Relaxed structures: P63/mmc Na3P(0001) on P63/mmc BN(0001)

1 cell of Na3P(0001) on 4 of BN(0001), with [2-1-10] along [11-20]; the film is strained by +2.1% and +2.1% in the plane and −0.3% along its normal. The learned potential PET-MAD placed the film on the substrate, for up to three pairs of terminations. DFT then relaxed up to 6 Å on each side of the interface, with the rest of the substrate held and the rest of the film rigid, and the same atoms of each slab alone.

The interface (24 B, 24 N, 18 Na and 6 P atoms), relaxed in r2SCAN+rVV10:
72
Lattice="5.0046 0 0 -2.5023 4.3341 0 0 0 57.6" pbc="T T F"
N 1.268 0.723 6.876
N 3.77 0.723 6.876
B 0.017 1.445 6.877
B 2.519 1.445 6.877
N 0.016 2.89 6.876
N 2.519 2.89 6.876
B -1.234 3.612 6.877
B 1.268 3.612 6.877
B 1.242 0.713 10.2
B 3.744 0.713 10.2
N -0.01 1.436 10.2
N 2.493 1.436 10.2
B -0.01 2.88 10.2
B 2.493 2.88 10.2
N -1.261 3.603 10.2
N 1.241 3.603 10.2
N 1.251 0.722 13.568
N 3.753 0.722 13.568
B 0 1.445 13.568
B 2.502 1.445 13.568
N 0 2.889 13.568
N 2.502 2.889 13.568
B -1.251 3.612 13.568
B 1.251 3.612 13.568
B 1.251 0.722 16.804
B 3.753 0.722 16.804
N 0 1.445 16.804
N 2.502 1.445 16.804
B 0 2.889 16.804
B 2.502 2.889 16.804
N -1.251 3.612 16.804
N 1.251 3.612 16.804
N 1.248 0.737 20.11
N 3.751 0.737 20.11
B -0.003 1.459 20.11
B 2.499 1.459 20.11
N -0.003 2.904 20.111
N 2.499 2.904 20.11
B -1.254 3.626 20.11
B 1.248 3.626 20.11
B 3.748 0.749 23.386
B 1.248 0.751 23.431
N -0.006 1.474 23.414
N 2.499 1.474 23.389
B -0.002 2.919 23.386
B 2.497 2.917 23.386
N -1.255 3.638 23.412
N 1.247 3.64 23.377
Na -1.002 2.321 26.198
P 1.504 0.876 27.522
Na 1.509 3.769 27.565
Na -0.975 2.337 29.082
Na 1.53 0.894 30.415
P -0.964 2.346 31.928
Na 1.538 3.791 31.927
Na 1.538 0.902 33.404
Na -0.965 2.346 34.804
P 1.538 0.902 36.28
Na 1.538 3.791 36.279
Na -0.965 2.347 37.756
Na 1.537 0.902 39.156
P -0.964 2.346 40.632
Na 1.538 3.791 40.632
Na 1.538 0.902 42.108
Na -0.965 2.346 43.508
P 1.538 0.902 44.984
Na 1.538 3.791 44.984
Na -0.979 2.346 46.467
Na 1.529 0.898 47.829
Na 1.538 3.791 49.285
P -0.965 2.348 49.36
Na 1.538 0.905 50.765

The strained slab of P63/mmc Na3P(0001) alone (18 Na and 6 P atoms), relaxed in r2SCAN+rVV10:
24
Lattice="5.0046 0 0 -2.5023 4.3341 0 0 0 38.4" pbc="T T F"
Na -0.953 2.348 6.896
P 1.543 0.899 8.303
Na 1.547 3.79 8.38
Na -0.954 2.346 9.828
Na 1.545 0.901 11.186
P -0.959 2.346 12.666
Na 1.543 3.792 12.666
Na 1.543 0.902 14.142
Na -0.959 2.347 15.543
P 1.543 0.902 17.018
Na 1.543 3.792 17.018
Na -0.959 2.347 18.495
Na 1.543 0.902 19.895
P -0.959 2.346 21.371
Na 1.543 3.792 21.37
Na 1.543 0.902 22.847
Na -0.959 2.347 24.247
P 1.543 0.902 25.723
Na 1.543 3.792 25.722
Na -0.973 2.346 27.206
Na 1.534 0.899 28.568
Na 1.543 3.791 30.024
P -0.959 2.349 30.099
Na 1.544 0.905 31.504
